Relaxed surfaces of SmPt3Ge (P4mm)

Miller indices refer to the conventional cell with roughly a = 4.1 Å, c = 5.7 Å. A slab's termination, or an adsorbate's site, needn't be the most stable one. Unless it was free, the lattice is the bulk crystal's, which may come from another functional.

A (001) slab (2 Ge, 6 Pt and 2 Sm atoms), relaxed in RPBE with the first 6 atoms held:
10
Lattice="4.1418 0 0 0 4.1418 0 0 0 25.0937" pbc="T T F"
Ge 0 0 6.496
Pt 2.071 0 7.933
Pt 0 2.071 7.933
Pt 0 0 9.854
Sm 2.071 2.071 10.344
Ge 0 0 12.249
Pt 2.071 0 13.623
Pt 0 2.071 13.623
Pt 0 0 15.675
Sm 2.071 2.071 15.929

A (001) slab (2 Ge, 6 Pt and 2 Sm atoms), relaxed in RPBE with the first 6 atoms held:
10
Lattice="4.1418 0 0 0 4.1418 0 0 0 25.0937" pbc="T T F"
Sm 2.071 2.071 6.626
Pt 0 0 6.881
Pt 2.071 0 8.918
Pt 0 2.071 8.918
Ge 0 0 10.344
Sm 2.071 2.071 12.249
Pt 0 0 12.713
Pt 2.071 0 14.642
Pt 0 2.071 14.642
Ge 0 0 16.08

A (001) slab with O added as an adsorbate (4 Ge, 1 O, 12 Pt and 4 Sm atoms), relaxed in RPBE with the first 12 atoms held:
21
Lattice="4.1418 4.1418 0 -4.1418 4.1418 0 0 0 25.0937" pbc="T T F"
Ge 0 0 6.496
Ge 0 4.142 6.496
Pt 0 2.071 7.933
Pt -2.071 4.142 7.933
Pt 2.071 4.142 7.933
Pt 0 6.213 7.933
Pt 0 0 9.854
Pt 0 4.142 9.854
Sm -2.071 2.071 10.344
Sm 2.071 2.071 10.344
Ge 0 0 12.249
Ge 0 4.142 12.249
Pt -0.006 2.072 13.634
Pt 2.064 4.142 13.626
Pt -0.006 6.212 13.634
Pt -2.101 4.142 13.657
Pt -3.992 4.142 15.605
Pt -0.153 4.142 15.626
Sm 2.096 2.258 16.084
Sm 2.096 6.026 16.084
O 2.771 4.142 17.131

A (001) slab with O added as an adsorbate (4 Ge, 1 O, 12 Pt and 4 Sm atoms), relaxed in RPBE with the first 12 atoms held:
21
Lattice="4.1418 4.1418 0 -4.1418 4.1418 0 0 0 25.0937" pbc="T T F"
Ge 0 0 6.496
Ge 0 4.142 6.496
Pt 0 2.071 7.933
Pt -2.071 4.142 7.933
Pt 2.071 4.142 7.933
Pt 0 6.213 7.933
Pt 0 0 9.854
Pt 0 4.142 9.854
Sm -2.071 2.071 10.344
Sm 2.071 2.071 10.344
Ge 0 0 12.249
Ge 0 4.142 12.249
Pt 0 2.072 13.638
Pt -2.071 4.144 13.589
Pt 0 6.214 13.638
Pt 2.071 4.144 13.765
Pt 0.004 4.143 15.631
Pt 4.138 4.143 15.631
Sm -2.071 2.101 16.029
Sm -2.071 6.184 16.03
O -2.071 4.142 16.977

A (001) slab with CO added as an adsorbate (1 C, 4 Ge, 1 O, 12 Pt and 4 Sm atoms), relaxed in RPBE with the first 12 atoms held:
22
Lattice="4.1418 4.1418 0 -4.1418 4.1418 0 0 0 25.0937" pbc="T T F"
Ge 0 0 6.496
Ge 0 4.142 6.496
Pt 0 2.071 7.933
Pt -2.071 4.142 7.933
Pt 2.071 4.142 7.933
Pt 0 6.213 7.933
Pt 0 0 9.854
Pt 0 4.142 9.854
Sm -2.071 2.071 10.344
Sm 2.071 2.071 10.344
Ge 0 0 12.249
Ge 0 4.142 12.249
Pt 0 2.064 13.676
Pt -2.078 4.142 13.676
Pt 2.079 4.142 13.676
Pt 0 6.221 13.676
Pt 0 0.001 15.717
Pt 0 4.143 15.71
Sm -2.071 2.072 15.92
Sm 2.071 2.072 15.92
C 0.001 0.002 17.58
O 0.002 0.002 18.759
